Relaxed structures from a DFT study of the reaction GeH2* → GeH* + H* (decomposition of an adsorbed fragment; the group's H moves to a surface Si atom that is two bonds from its site) bridging the two atoms of one dimer (Si and Si) on otherwise clean Si(001)-2×1

They can include metastable forms and reference structures, such as a clean host or a free molecule. Learned potentials proposed many of the starting structures, and made any amorphous part.

A slab (GeH34Si112), relaxed in r2SCAN+rVV10 with the first 64 atoms held:
147
Lattice="15.3748 0 0 0 15.3748 0 0 0 25" pbc="T T F"
H 1.922 0.789 6
H 5.766 0.789 6
H 9.609 0.789 6
H 13.453 0.789 6
H 1.922 3.055 6
H 5.766 3.055 6
H 9.609 3.055 6
H 13.453 3.055 6
H 1.922 4.633 6
H 5.766 4.633 6
H 9.609 4.633 6
H 13.453 4.633 6
H 1.922 6.899 6
H 5.766 6.899 6
H 9.609 6.899 6
H 13.453 6.899 6
H 1.922 8.476 6
H 5.766 8.476 6
H 9.609 8.476 6
H 13.453 8.476 6
H 1.922 10.742 6
H 5.766 10.742 6
H 9.609 10.742 6
H 13.453 10.742 6
H 1.922 12.32 6
H 5.766 12.32 6
H 9.609 12.32 6
H 13.453 12.32 6
H 1.922 14.586 6
H 5.766 14.586 6
H 9.609 14.586 6
H 13.453 14.586 6
Si 1.922 1.922 6.968
Si 5.766 1.922 6.968
Si 9.609 1.922 6.968
Si 13.453 1.922 6.968
Si 1.922 5.766 6.968
Si 5.766 5.766 6.968
Si 9.609 5.766 6.968
Si 13.453 5.766 6.968
Si 1.922 9.609 6.968
Si 5.766 9.609 6.968
Si 9.609 9.609 6.968
Si 13.453 9.609 6.968
Si 1.922 13.453 6.968
Si 5.766 13.453 6.968
Si 9.609 13.453 6.968
Si 13.453 13.453 6.968
Si 0 1.922 8.327
Si 3.844 1.922 8.327
Si 7.687 1.922 8.327
Si 11.531 1.922 8.327
Si 0 5.766 8.327
Si 3.844 5.766 8.327
Si 7.687 5.766 8.327
Si 11.531 5.766 8.327
Si 0 9.609 8.327
Si 3.844 9.609 8.327
Si 7.687 9.609 8.327
Si 11.531 9.609 8.327
Si 0 13.453 8.327
Si 3.844 13.453 8.327
Si 7.687 13.453 8.327
Si 11.531 13.453 8.327
Si 3.906 0 9.681
Si 7.671 0 9.685
Si 11.594 0 9.683
Si 15.356 0 9.687
Si 3.862 3.843 9.683
Si 7.628 3.843 9.684
Si 11.548 3.841 9.682
Si 15.315 3.841 9.678
Si 3.909 7.687 9.685
Si 7.667 7.687 9.687
Si 11.582 7.687 9.687
Si 15.356 7.687 9.687
Si 3.862 11.532 9.683
Si 7.628 11.532 9.684
Si 11.548 11.534 9.681
Si 15.315 11.534 9.678
Si 1.952 -0.001 10.941
Si 9.641 -0.001 10.943
Si 1.893 3.843 10.938
Si 9.585 3.841 10.944
Si 1.953 7.687 10.941
Si 1.892 11.531 10.939
Si 9.586 11.53 10.943
Si 9.629 7.686 10.954
Si 5.792 0 11.14
Si 13.478 0 11.146
Si 5.738 3.844 11.139
Si 13.428 3.834 11.131
Si 13.472 7.688 11.14
Si 5.738 11.531 11.139
Si 13.428 11.541 11.131
Si 5.793 7.688 11.151
Si 1.919 1.922 12.266
Si 9.605 1.919 12.271
Si 1.922 5.763 12.267
Si 9.576 5.758 12.268
Si 1.922 9.61 12.267
Si 9.576 9.615 12.268
Si 1.919 13.451 12.267
Si 9.605 13.453 12.269
Si 5.76 1.921 12.546
Si 13.468 5.753 12.534
Si 13.468 9.622 12.534
Si 5.761 13.454 12.547
Si 13.449 1.923 12.555
Si 5.769 5.756 12.555
Si 5.769 9.619 12.555
Si 13.449 13.453 12.556
Si 3.733 1.818 13.802
Si 11.419 1.801 13.813
Si 0.105 2.03 13.804
Si 7.785 2.021 13.804
Si 0.11 5.652 13.803
Si 7.802 5.667 13.798
Si 11.429 5.77 13.761
Si 3.738 5.873 13.802
Si 3.738 9.506 13.8
Si 11.428 9.608 13.76
Si 0.109 9.721 13.803
Si 7.802 9.708 13.799
Si 0.105 13.344 13.805
Si 7.787 13.354 13.802
Si 3.735 13.562 13.804
Si 11.418 13.577 13.812
Si 0.99 -0.001 14.536
Si 8.677 0.001 14.54
Si 2.849 3.847 14.539
Si 10.482 3.796 14.549
Si 0.987 7.687 14.533
Si 2.85 11.533 14.538
Si 10.481 11.583 14.548
Si 8.336 7.688 14.874
Si 10.75 7.689 14.915
Si 3.214 0.002 15.262
Si 10.901 0.002 15.28
Si 0.624 3.841 15.268
Si 8.268 3.84 15.258
Si 3.21 7.69 15.256
Si 0.624 11.533 15.269
Si 8.268 11.537 15.258
Ge 9.509 7.684 16.943
H 9.557 6.409 17.775
H 9.554 8.949 17.789

A slab (GeH34Si112), relaxed in r2SCAN+rVV10 with the first 64 atoms held:
147
Lattice="15.3748 0 0 0 15.3748 0 0 0 25" pbc="T T F"
H 1.922 0.789 6
H 5.766 0.789 6
H 9.609 0.789 6
H 13.453 0.789 6
H 1.922 3.055 6
H 5.766 3.055 6
H 9.609 3.055 6
H 13.453 3.055 6
H 1.922 4.633 6
H 5.766 4.633 6
H 9.609 4.633 6
H 13.453 4.633 6
H 1.922 6.899 6
H 5.766 6.899 6
H 9.609 6.899 6
H 13.453 6.899 6
H 1.922 8.476 6
H 5.766 8.476 6
H 9.609 8.476 6
H 13.453 8.476 6
H 1.922 10.742 6
H 5.766 10.742 6
H 9.609 10.742 6
H 13.453 10.742 6
H 1.922 12.32 6
H 5.766 12.32 6
H 9.609 12.32 6
H 13.453 12.32 6
H 1.922 14.586 6
H 5.766 14.586 6
H 9.609 14.586 6
H 13.453 14.586 6
Si 1.922 1.922 6.968
Si 5.766 1.922 6.968
Si 9.609 1.922 6.968
Si 13.453 1.922 6.968
Si 1.922 5.766 6.968
Si 5.766 5.766 6.968
Si 9.609 5.766 6.968
Si 13.453 5.766 6.968
Si 1.922 9.609 6.968
Si 5.766 9.609 6.968
Si 9.609 9.609 6.968
Si 13.453 9.609 6.968
Si 1.922 13.453 6.968
Si 5.766 13.453 6.968
Si 9.609 13.453 6.968
Si 13.453 13.453 6.968
Si 0 1.922 8.327
Si 3.844 1.922 8.327
Si 7.687 1.922 8.327
Si 11.531 1.922 8.327
Si 0 5.766 8.327
Si 3.844 5.766 8.327
Si 7.687 5.766 8.327
Si 11.531 5.766 8.327
Si 0 9.609 8.327
Si 3.844 9.609 8.327
Si 7.687 9.609 8.327
Si 11.531 9.609 8.327
Si 0 13.453 8.327
Si 3.844 13.453 8.327
Si 7.687 13.453 8.327
Si 11.531 13.453 8.327
Si 3.862 0 9.687
Si 7.623 0 9.682
Si 11.547 0 9.685
Si 15.312 0 9.681
Si 3.904 3.841 9.678
Si 7.67 3.841 9.682
Si 11.59 3.843 9.684
Si 15.357 3.843 9.684
Si 3.862 7.687 9.687
Si 7.636 7.687 9.687
Si 11.551 7.687 9.687
Si 15.309 7.687 9.685
Si 3.904 11.533 9.678
Si 7.67 11.534 9.682
Si 11.59 11.532 9.684
Si 15.357 11.532 9.684
Si 1.891 0 10.942
Si 9.577 0 10.941
Si 1.952 3.843 10.938
Si 9.633 3.843 10.944
Si 1.89 7.687 10.941
Si 1.952 11.531 10.938
Si 9.633 11.532 10.944
Si 9.588 7.687 10.954
Si 5.74 0 11.145
Si 13.426 0 11.14
Si 5.791 3.834 11.13
Si 13.481 3.844 11.14
Si 5.746 7.687 11.139
Si 5.79 11.541 11.13
Si 13.481 11.531 11.14
Si 13.425 7.687 11.151
Si 1.924 1.924 12.267
Si 9.614 1.919 12.269
Si 1.921 5.763 12.267
Si 9.642 5.758 12.269
Si 1.921 9.611 12.266
Si 9.642 9.616 12.268
Si 1.924 13.451 12.268
Si 9.614 13.455 12.27
Si 13.457 1.92 12.547
Si 5.75 5.753 12.533
Si 5.749 9.622 12.533
Si 13.457 13.455 12.547
Si 5.77 1.923 12.555
Si 13.449 5.756 12.556
Si 13.449 9.618 12.556
Si 5.77 13.452 12.554
Si 0.11 1.817 13.804
Si 7.799 1.798 13.81
Si 3.74 2.032 13.802
Si 11.431 2.02 13.804
Si 3.735 5.653 13.802
Si 11.416 5.668 13.8
Si 7.788 5.768 13.761
Si 0.105 5.87 13.801
Si 0.106 9.504 13.802
Si 7.788 9.605 13.76
Si 3.734 9.723 13.802
Si 11.416 9.708 13.799
Si 3.741 13.344 13.803
Si 11.431 13.357 13.804
Si 0.109 13.557 13.804
Si 7.799 13.576 13.811
Si 2.858 0 14.531
Si 10.537 0.001 14.544
Si 0.995 3.844 14.54
Si 8.734 3.793 14.547
Si 2.858 7.688 14.531
Si 0.995 11.529 14.54
Si 8.733 11.58 14.548
Si 8.466 7.687 14.915
Si 10.88 7.688 14.875
Si 0.637 -0.001 15.255
Si 8.312 0 15.282
Si 3.221 3.842 15.269
Si 10.946 3.839 15.256
Si 0.636 7.686 15.254
Si 3.22 11.533 15.268
Si 10.946 11.536 15.254
Ge 9.707 7.688 16.944
H 9.663 6.418 17.783
H 9.66 8.958 17.782

A slab (GeH36Si112), relaxed in r2SCAN+rVV10 with the first 64 atoms held:
149
Lattice="15.3748 0 0 0 15.3748 0 0 0 25" pbc="T T F"
H 1.922 0.789 6
H 5.766 0.789 6
H 9.609 0.789 6
H 13.453 0.789 6
H 1.922 3.055 6
H 5.766 3.055 6
H 9.609 3.055 6
H 13.453 3.055 6
H 1.922 4.633 6
H 5.766 4.633 6
H 9.609 4.633 6
H 13.453 4.633 6
H 1.922 6.899 6
H 5.766 6.899 6
H 9.609 6.899 6
H 13.453 6.899 6
H 1.922 8.476 6
H 5.766 8.476 6
H 9.609 8.476 6
H 13.453 8.476 6
H 1.922 10.742 6
H 5.766 10.742 6
H 9.609 10.742 6
H 13.453 10.742 6
H 1.922 12.32 6
H 5.766 12.32 6
H 9.609 12.32 6
H 13.453 12.32 6
H 1.922 14.586 6
H 5.766 14.586 6
H 9.609 14.586 6
H 13.453 14.586 6
Si 1.922 1.922 6.968
Si 5.766 1.922 6.968
Si 9.609 1.922 6.968
Si 13.453 1.922 6.968
Si 1.922 5.766 6.968
Si 5.766 5.766 6.968
Si 9.609 5.766 6.968
Si 13.453 5.766 6.968
Si 1.922 9.609 6.968
Si 5.766 9.609 6.968
Si 9.609 9.609 6.968
Si 13.453 9.609 6.968
Si 1.922 13.453 6.968
Si 5.766 13.453 6.968
Si 9.609 13.453 6.968
Si 13.453 13.453 6.968
Si 0 1.922 8.327
Si 3.844 1.922 8.327
Si 7.687 1.922 8.327
Si 11.531 1.922 8.327
Si 0 5.766 8.327
Si 3.844 5.766 8.327
Si 7.687 5.766 8.327
Si 11.531 5.766 8.327
Si 0 9.609 8.327
Si 3.844 9.609 8.327
Si 7.687 9.609 8.327
Si 11.531 9.609 8.327
Si 0 13.453 8.327
Si 3.844 13.453 8.327
Si 7.687 13.453 8.327
Si 11.531 13.453 8.327
Si 3.866 0 9.687
Si 7.631 0.001 9.688
Si 11.546 -0.002 9.686
Si 3.902 3.842 9.678
Si 7.661 3.842 9.677
Si 11.586 3.844 9.68
Si 15.357 3.843 9.683
Si 3.866 7.687 9.687
Si 7.642 7.686 9.692
Si 11.549 7.688 9.688
Si 15.313 7.689 9.682
Si 3.902 11.534 9.677
Si 7.67 11.534 9.682
Si 11.589 11.531 9.685
Si 15.354 11.532 9.685
Si 15.316 15.373 9.678
Si 1.894 0 10.939
Si 1.951 3.844 10.939
Si 9.625 3.848 10.93
Si 1.893 7.689 10.939
Si 1.95 11.532 10.939
Si 9.633 11.531 10.946
Si 9.585 0.006 10.958
Si 9.595 7.678 10.969
Si 5.744 0.003 11.148
Si 5.784 3.835 11.132
Si 13.476 3.843 11.132
Si 5.748 7.685 11.142
Si 13.429 7.693 11.142
Si 5.787 11.541 11.129
Si 13.477 11.53 11.143
Si 13.43 15.366 11.132
Si 1.923 1.921 12.266
Si 9.579 1.938 12.259
Si 9.611 5.746 12.274
Si 1.922 5.766 12.266
Si 1.92 9.611 12.266
Si 9.639 9.616 12.272
Si 1.923 13.454 12.266
Si 9.612 13.451 12.281
Si 13.468 1.914 12.528
Si 5.758 5.754 12.539
Si 13.461 5.761 12.539
Si 5.746 9.624 12.53
Si 5.775 1.923 12.559
Si 13.446 9.616 12.559
Si 5.766 13.452 12.553
Si 13.453 13.453 12.552
Si 11.428 1.95 13.749
Si 0.108 1.81 13.801
Si 7.814 1.869 13.801
Si 3.739 2.03 13.799
Si 3.737 5.656 13.8
Si 7.796 5.726 13.765
Si 11.425 5.727 13.768
Si 0.107 5.874 13.799
Si 0.104 9.502 13.802
Si 7.781 9.609 13.761
Si 3.733 9.722 13.802
Si 11.411 9.705 13.804
Si 3.737 13.347 13.804
Si 11.431 13.338 13.821
Si 0.108 13.558 13.802
Si 7.79 13.567 13.818
Si 2.852 0.002 14.535
Si 0.986 3.843 14.534
Si 2.858 7.687 14.533
Si 0.992 11.528 14.536
Si 10.496 15.341 14.537
Si 8.731 11.576 14.559
Si 8.427 7.675 14.9
Si 10.844 7.7 14.884
Si 8.381 3.814 15.005
Si 10.785 3.831 15.014
Si 8.284 0.026 15.239
Si 3.209 3.842 15.257
Si 0.633 7.687 15.259
Si 3.216 11.534 15.266
Si 10.947 11.523 15.273
Si 0.628 15.372 15.263
H 7.856 3.834 16.402
H 11.349 3.805 16.395
Ge 9.649 7.679 16.939
H 9.631 6.403 17.774
H 9.622 8.943 17.788

A slab (GeH34Si112), relaxed in r2SCAN+rVV10 with the first 64 atoms held:
147
Lattice="15.3748 0 0 0 15.3748 0 0 0 25" pbc="T T F"
H 1.922 0.789 6
H 5.766 0.789 6
H 9.609 0.789 6
H 13.453 0.789 6
H 1.922 3.055 6
H 5.766 3.055 6
H 9.609 3.055 6
H 13.453 3.055 6
H 1.922 4.633 6
H 5.766 4.633 6
H 9.609 4.633 6
H 13.453 4.633 6
H 1.922 6.899 6
H 5.766 6.899 6
H 9.609 6.899 6
H 13.453 6.899 6
H 1.922 8.476 6
H 5.766 8.476 6
H 9.609 8.476 6
H 13.453 8.476 6
H 1.922 10.742 6
H 5.766 10.742 6
H 9.609 10.742 6
H 13.453 10.742 6
H 1.922 12.32 6
H 5.766 12.32 6
H 9.609 12.32 6
H 13.453 12.32 6
H 1.922 14.586 6
H 5.766 14.586 6
H 9.609 14.586 6
H 13.453 14.586 6
Si 1.922 1.922 6.968
Si 5.766 1.922 6.968
Si 9.609 1.922 6.968
Si 13.453 1.922 6.968
Si 1.922 5.766 6.968
Si 5.766 5.766 6.968
Si 9.609 5.766 6.968
Si 13.453 5.766 6.968
Si 1.922 9.609 6.968
Si 5.766 9.609 6.968
Si 9.609 9.609 6.968
Si 13.453 9.609 6.968
Si 1.922 13.453 6.968
Si 5.766 13.453 6.968
Si 9.609 13.453 6.968
Si 13.453 13.453 6.968
Si 0 1.922 8.327
Si 3.844 1.922 8.327
Si 7.687 1.922 8.327
Si 11.531 1.922 8.327
Si 0 5.766 8.327
Si 3.844 5.766 8.327
Si 7.687 5.766 8.327
Si 11.531 5.766 8.327
Si 0 9.609 8.327
Si 3.844 9.609 8.327
Si 7.687 9.609 8.327
Si 11.531 9.609 8.327
Si 0 13.453 8.327
Si 3.844 13.453 8.327
Si 7.687 13.453 8.327
Si 11.531 13.453 8.327
Si 3.866 0 9.687
Si 7.632 0.001 9.688
Si 11.549 0 9.684
Si 3.9 3.841 9.677
Si 7.661 3.844 9.681
Si 11.579 3.846 9.687
Si 15.355 3.843 9.682
Si 3.862 7.688 9.683
Si 7.641 7.686 9.69
Si 11.55 7.688 9.686
Si 15.314 7.689 9.678
Si 3.902 11.534 9.676
Si 7.676 11.53 9.689
Si 11.586 11.528 9.69
Si 15.356 11.532 9.684
Si 15.317 15.373 9.677
Si 1.894 -0.001 10.939
Si 1.948 3.842 10.938
Si 9.618 3.852 10.948
Si 1.892 7.688 10.938
Si 1.951 11.532 10.938
Si 9.588 0.005 10.955
Si 9.594 7.682 10.964
Si 9.637 11.519 10.967
Si 5.743 0.003 11.147
Si 5.781 3.835 11.131
Si 13.475 3.843 11.133
Si 5.742 7.687 11.133
Si 13.432 7.695 11.134
Si 5.786 11.543 11.126
Si 13.48 11.533 11.141
Si 13.433 15.367 11.128
Si 1.922 1.921 12.265
Si 9.58 1.936 12.269
Si 1.919 5.765 12.263
Si 9.609 5.764 12.287
Si 1.92 9.61 12.263
Si 9.636 9.589 12.307
Si 1.923 13.453 12.266
Si 9.611 13.454 12.28
Si 13.469 1.912 12.527
Si 5.747 5.759 12.527
Si 13.462 5.767 12.53
Si 5.739 9.623 12.52
Si 13.452 9.616 12.549
Si 13.456 13.455 12.549
Si 5.77 1.923 12.557
Si 5.766 13.452 12.552
Si 0.108 1.81 13.8
Si 7.802 1.858 13.806
Si 3.737 2.031 13.8
Si 11.435 1.956 13.754
Si 3.732 5.656 13.796
Si 7.767 5.764 13.77
Si 11.438 5.756 13.771
Si 0.105 5.874 13.795
Si 0.105 9.504 13.797
Si 7.752 9.585 13.776
Si 3.731 9.723 13.8
Si 11.44 9.672 13.822
Si 3.737 13.347 13.803
Si 11.434 13.341 13.813
Si 0.108 13.56 13.802
Si 7.792 13.56 13.813
Si 2.852 0.003 14.535
Si 0.986 3.843 14.531
Si 2.855 7.688 14.53
Si 0.992 11.531 14.535
Si 10.5 15.344 14.536
Si 8.71 11.556 14.552
Si 8.406 3.831 14.923
Si 10.794 3.85 15
Si 8.348 7.674 14.984
Si 10.902 7.694 14.962
Si 8.289 0.015 15.241
Si 10.927 11.515 15.237
Si 3.209 3.844 15.258
Si 0.63 7.688 15.253
Si 3.215 11.535 15.264
Si 0.628 15.373 15.264
H 11.338 3.822 16.387
Ge 9.637 7.632 17.012
H 9.633 9.215 17.056

A slab (GeH34Si112), relaxed in r2SCAN+rVV10 with the first 64 atoms held:
147
Lattice="15.3748 0 0 0 15.3748 0 0 0 25" pbc="T T F"
H 1.922 0.789 6
H 5.766 0.789 6
H 9.609 0.789 6
H 13.453 0.789 6
H 1.922 3.055 6
H 5.766 3.055 6
H 9.609 3.055 6
H 13.453 3.055 6
H 1.922 4.633 6
H 5.766 4.633 6
H 9.609 4.633 6
H 13.453 4.633 6
H 1.922 6.899 6
H 5.766 6.899 6
H 9.609 6.899 6
H 13.453 6.899 6
H 1.922 8.476 6
H 5.766 8.476 6
H 9.609 8.476 6
H 13.453 8.476 6
H 1.922 10.742 6
H 5.766 10.742 6
H 9.609 10.742 6
H 13.453 10.742 6
H 1.922 12.32 6
H 5.766 12.32 6
H 9.609 12.32 6
H 13.453 12.32 6
H 1.922 14.586 6
H 5.766 14.586 6
H 9.609 14.586 6
H 13.453 14.586 6
Si 1.922 1.922 6.968
Si 5.766 1.922 6.968
Si 9.609 1.922 6.968
Si 13.453 1.922 6.968
Si 1.922 5.766 6.968
Si 5.766 5.766 6.968
Si 9.609 5.766 6.968
Si 13.453 5.766 6.968
Si 1.922 9.609 6.968
Si 5.766 9.609 6.968
Si 9.609 9.609 6.968
Si 13.453 9.609 6.968
Si 1.922 13.453 6.968
Si 5.766 13.453 6.968
Si 9.609 13.453 6.968
Si 13.453 13.453 6.968
Si 0 1.922 8.327
Si 3.844 1.922 8.327
Si 7.687 1.922 8.327
Si 11.531 1.922 8.327
Si 0 5.766 8.327
Si 3.844 5.766 8.327
Si 7.687 5.766 8.327
Si 11.531 5.766 8.327
Si 0 9.609 8.327
Si 3.844 9.609 8.327
Si 7.687 9.609 8.327
Si 11.531 9.609 8.327
Si 0 13.453 8.327
Si 3.844 13.453 8.327
Si 7.687 13.453 8.327
Si 11.531 13.453 8.327
Si 3.862 0.001 9.683
Si 11.546 -0.001 9.685
Si 15.316 0.001 9.677
Si 3.902 3.842 9.678
Si 7.666 3.843 9.683
Si 11.585 3.846 9.687
Si 15.354 3.842 9.686
Si 3.865 7.686 9.684
Si 7.647 7.694 9.699
Si 11.546 7.689 9.692
Si 15.318 7.684 9.677
Si 3.903 11.533 9.676
Si 7.668 11.53 9.684
Si 11.584 11.53 9.682
Si 15.36 11.531 9.681
Si 7.628 15.372 9.685
Si 1.893 0.002 10.938
Si 1.95 3.843 10.94
Si 9.626 3.86 10.948
Si 1.895 7.684 10.938
Si 1.952 11.532 10.938
Si 9.633 11.529 10.949
Si 9.584 0.003 10.952
Si 9.6 7.707 10.989
Si 5.737 0.002 11.14
Si 13.43 0.005 11.13
Si 5.786 3.839 11.132
Si 13.476 3.839 11.141
Si 5.744 7.685 11.137
Si 13.436 7.667 11.13
Si 5.783 11.538 11.131
Si 13.478 11.528 11.126
Si 1.921 1.921 12.267
Si 9.605 1.932 12.273
Si 1.919 5.764 12.268
Si 9.632 5.775 12.295
Si 1.925 9.608 12.261
Si 9.596 9.644 12.328
Si 9.56 13.445 12.268
Si 1.921 13.454 12.264
Si 5.763 1.925 12.549
Si 5.755 5.756 12.536
Si 5.749 9.613 12.53
Si 13.487 9.599 12.515
Si 5.759 13.457 12.545
Si 13.48 13.454 12.523
Si 13.451 1.915 12.551
Si 13.445 5.752 12.554
Si 0.106 1.811 13.803
Si 7.789 1.821 13.805
Si 3.737 2.029 13.804
Si 11.423 2.02 13.807
Si 3.736 5.653 13.801
Si 11.419 5.676 13.811
Si 7.774 5.815 13.797
Si 0.101 5.868 13.799
Si 0.115 9.491 13.798
Si 11.494 9.531 13.796
Si 7.753 9.6 13.795
Si 3.734 9.716 13.796
Si 3.734 13.346 13.798
Si 11.448 13.417 13.757
Si 7.78 13.518 13.796
Si 0.113 13.562 13.803
Si 2.853 -0.001 14.537
Si 10.478 0.013 14.532
Si 0.989 3.841 14.536
Si 2.852 7.684 14.532
Si 0.988 11.525 14.532
Si 8.714 3.827 14.552
Si 10.674 11.471 14.763
Si 10.897 7.638 14.981
Si 8.369 7.713 15.037
Si 8.296 11.548 14.978
Si 8.264 15.357 15.236
Si 0.628 0 15.266
Si 3.213 3.842 15.263
Si 10.931 3.841 15.251
Si 0.628 7.679 15.263
Si 3.211 11.53 15.255
H 7.89 11.563 16.411
Ge 9.672 7.911 17.061
H 9.638 6.336 17.229

A slab (GeH36Si112), relaxed in r2SCAN+rVV10 with the first 64 atoms held:
149
Lattice="15.3748 0 0 0 15.3748 0 0 0 25" pbc="T T F"
H 1.922 0.789 6
H 5.766 0.789 6
H 9.609 0.789 6
H 13.453 0.789 6
H 1.922 3.055 6
H 5.766 3.055 6
H 9.609 3.055 6
H 13.453 3.055 6
H 1.922 4.633 6
H 5.766 4.633 6
H 9.609 4.633 6
H 13.453 4.633 6
H 1.922 6.899 6
H 5.766 6.899 6
H 9.609 6.899 6
H 13.453 6.899 6
H 1.922 8.476 6
H 5.766 8.476 6
H 9.609 8.476 6
H 13.453 8.476 6
H 1.922 10.742 6
H 5.766 10.742 6
H 9.609 10.742 6
H 13.453 10.742 6
H 1.922 12.32 6
H 5.766 12.32 6
H 9.609 12.32 6
H 13.453 12.32 6
H 1.922 14.586 6
H 5.766 14.586 6
H 9.609 14.586 6
H 13.453 14.586 6
Si 1.922 1.922 6.968
Si 5.766 1.922 6.968
Si 9.609 1.922 6.968
Si 13.453 1.922 6.968
Si 1.922 5.766 6.968
Si 5.766 5.766 6.968
Si 9.609 5.766 6.968
Si 13.453 5.766 6.968
Si 1.922 9.609 6.968
Si 5.766 9.609 6.968
Si 9.609 9.609 6.968
Si 13.453 9.609 6.968
Si 1.922 13.453 6.968
Si 5.766 13.453 6.968
Si 9.609 13.453 6.968
Si 13.453 13.453 6.968
Si 0 1.922 8.327
Si 3.844 1.922 8.327
Si 7.687 1.922 8.327
Si 11.531 1.922 8.327
Si 0 5.766 8.327
Si 3.844 5.766 8.327
Si 7.687 5.766 8.327
Si 11.531 5.766 8.327
Si 0 9.609 8.327
Si 3.844 9.609 8.327
Si 7.687 9.609 8.327
Si 11.531 9.609 8.327
Si 0 13.453 8.327
Si 3.844 13.453 8.327
Si 7.687 13.453 8.327
Si 11.531 13.453 8.327
Si 3.866 0 9.687
Si 7.631 -0.001 9.688
Si 11.546 0.001 9.686
Si 15.316 0.002 9.678
Si 3.902 3.841 9.677
Si 7.67 3.841 9.682
Si 11.589 3.843 9.684
Si 15.354 3.843 9.686
Si 3.865 7.687 9.688
Si 7.642 7.689 9.692
Si 11.549 7.687 9.688
Si 15.313 7.686 9.682
Si 3.902 11.533 9.677
Si 7.661 11.532 9.677
Si 11.586 11.531 9.68
Si 15.357 11.532 9.683
Si 1.894 0 10.938
Si 1.95 3.843 10.94
Si 9.633 3.843 10.945
Si 1.893 7.687 10.94
Si 1.951 11.532 10.939
Si 9.625 11.527 10.93
Si 9.595 7.696 10.969
Si 9.585 15.369 10.958
Si 13.429 0.008 11.131
Si 5.787 3.833 11.129
Si 13.477 3.845 11.143
Si 5.748 7.689 11.142
Si 13.429 7.682 11.142
Si 5.784 11.539 11.132
Si 13.476 11.532 11.132
Si 5.743 15.371 11.148
Si 1.922 1.921 12.266
Si 9.611 1.923 12.28
Si 1.919 5.764 12.267
Si 9.64 5.759 12.271
Si 1.923 9.61 12.266
Si 9.611 9.629 12.273
Si 9.58 13.436 12.259
Si 1.924 13.454 12.266
Si 5.747 5.751 12.53
Si 5.758 9.62 12.539
Si 13.461 9.614 12.539
Si 13.467 13.46 12.529
Si 5.766 1.923 12.554
Si 13.453 1.922 12.552
Si 13.445 5.759 12.558
Si 5.775 13.451 12.557
Si 0.107 1.814 13.803
Si 7.791 1.809 13.818
Si 3.736 2.028 13.803
Si 11.431 2.037 13.82
Si 3.733 5.654 13.803
Si 11.411 5.67 13.803
Si 7.782 5.765 13.76
Si 0.102 5.87 13.802
Si 0.107 9.5 13.8
Si 7.796 9.648 13.765
Si 11.424 9.649 13.769
Si 3.738 9.721 13.799
Si 3.741 13.346 13.8
Si 11.428 13.425 13.751
Si 7.813 13.506 13.8
Si 0.109 13.563 13.8
Si 10.495 0.034 14.538
Si 0.989 3.843 14.538
Si 2.858 7.689 14.533
Si 0.99 11.53 14.532
Si 2.852 15.372 14.536
Si 8.732 3.798 14.561
Si 8.427 7.699 14.899
Si 10.847 7.675 14.886
Si 10.784 11.545 15.015
Si 8.38 11.561 15.005
Si 8.283 15.348 15.238
Si 0.627 -0.001 15.263
Si 3.212 3.841 15.263
Si 10.949 3.852 15.27
Si 0.633 7.686 15.256
Si 3.212 11.534 15.259
H 7.856 11.54 16.402
H 11.346 11.57 16.396
Ge 9.648 7.699 16.937
H 9.625 6.439 17.791
H 9.626 8.98 17.764
